Relaxed structures: P63/mmc InGaO3(11-20) on C2/m Al2O3(100)

1 cell of InGaO3(11-20) on 4 of Al2O3(100), with [1-100] along [001]; the film is strained by −2.5% and −3.5% in the plane and +3.4% along its normal. The learned potential PET-MAD placed the film on the substrate, for up to three pairs of terminations. DFT then relaxed up to 6 Å on each side of the interface, with the rest of the substrate held and the rest of the film rigid, and the same atoms of each slab alone.

The strained slab of P63/mmc InGaO3(11-20) alone (22 Ga, 22 In and 66 O atoms), relaxed in r2SCAN+rVV10:
110
Lattice="0 5.6097 0 -11.6114 0 0 0 0 30.72" pbc="T T F"
O -6.616 0.236 6.676
O -10.29 0.504 6.715
O -4.483 2.314 6.715
O -0.809 2.583 6.675
O -8.809 3.935 6.823
O -3.003 4.494 6.824
In -11.056 4.161 6.895
In -5.25 4.267 6.896
Ga -8.457 0.145 6.974
Ga -2.651 2.674 6.973
In -11.521 1.397 8.392
In -5.715 1.422 8.392
O -6.566 3.344 8.396
O -0.761 5.084 8.395
O -8.326 1.26 8.512
O -2.52 1.56 8.512
Ga -8.486 3.148 8.504
Ga -2.682 5.28 8.504
O -10.402 3.145 8.668
O -4.597 5.284 8.669
Ga -8.505 0.41 10.245
O -10.401 0.463 10.159
O -4.595 2.358 10.157
Ga -2.699 2.41 10.245
O -8.416 4.104 10.194
In -11.452 4.203 10.225
In -5.647 4.225 10.229
O -2.614 4.326 10.194
O -6.603 0.518 10.252
O -0.796 2.299 10.254
O -8.491 1.347 11.926
In -11.393 1.409 11.927
In -5.588 1.411 11.926
O -2.685 1.476 11.926
O -10.398 3.314 11.927
Ga -8.491 3.255 11.926
O -6.584 3.29 11.925
O -4.591 5.14 11.926
O -0.778 5.114 11.927
Ga -2.685 5.176 11.926
Ga -8.491 0.45 13.643
O -10.398 0.509 13.644
O -6.584 0.485 13.642
O -4.591 2.335 13.643
O -0.778 2.31 13.643
Ga -2.685 2.371 13.643
In -11.393 4.214 13.644
O -8.491 4.152 13.643
In -5.588 4.215 13.642
O -2.685 4.28 13.643
O -8.491 1.347 15.36
In -11.393 1.409 15.36
In -5.588 1.411 15.359
O -2.685 1.476 15.36
O -10.398 3.314 15.361
Ga -8.491 3.255 15.359
O -6.584 3.29 15.359
O -4.591 5.14 15.36
O -0.778 5.114 15.36
Ga -2.685 5.176 15.36
Ga -8.491 0.45 17.076
O -10.398 0.509 17.078
O -6.584 0.485 17.076
O -4.591 2.335 17.076
O -0.778 2.31 17.077
Ga -2.685 2.371 17.077
In -11.393 4.214 17.077
O -8.491 4.152 17.076
In -5.588 4.215 17.076
O -2.685 4.28 17.076
O -8.491 1.347 18.793
In -11.393 1.409 18.794
In -5.588 1.411 18.793
O -2.685 1.476 18.793
O -10.398 3.314 18.794
Ga -8.491 3.255 18.793
O -6.584 3.29 18.793
O -4.591 5.14 18.793
O -0.778 5.114 18.794
Ga -2.685 5.176 18.793
Ga -8.505 0.408 20.469
O -6.599 0.514 20.467
O -0.792 2.301 20.468
Ga -2.698 2.412 20.469
O -8.418 4.104 20.524
In -11.449 4.202 20.496
In -5.644 4.225 20.492
O -2.613 4.326 20.524
O -10.405 0.46 20.557
O -4.598 2.361 20.557
O -10.404 3.138 22.053
O -4.598 5.288 22.053
O -8.331 1.255 22.203
O -2.521 1.564 22.202
Ga -8.486 3.146 22.211
Ga -2.68 5.282 22.211
In -11.518 1.396 22.332
In -5.711 1.42 22.331
O -6.563 3.336 22.322
O -0.756 5.089 22.322
Ga -8.454 0.141 23.743
Ga -2.648 2.677 23.742
In -11.052 4.163 23.833
In -5.249 4.266 23.833
O -8.808 3.926 23.898
O -3.002 4.501 23.897
O -6.613 0.235 24.044
O -10.287 0.501 24.017
O -4.481 2.316 24.014
O -0.806 2.584 24.044
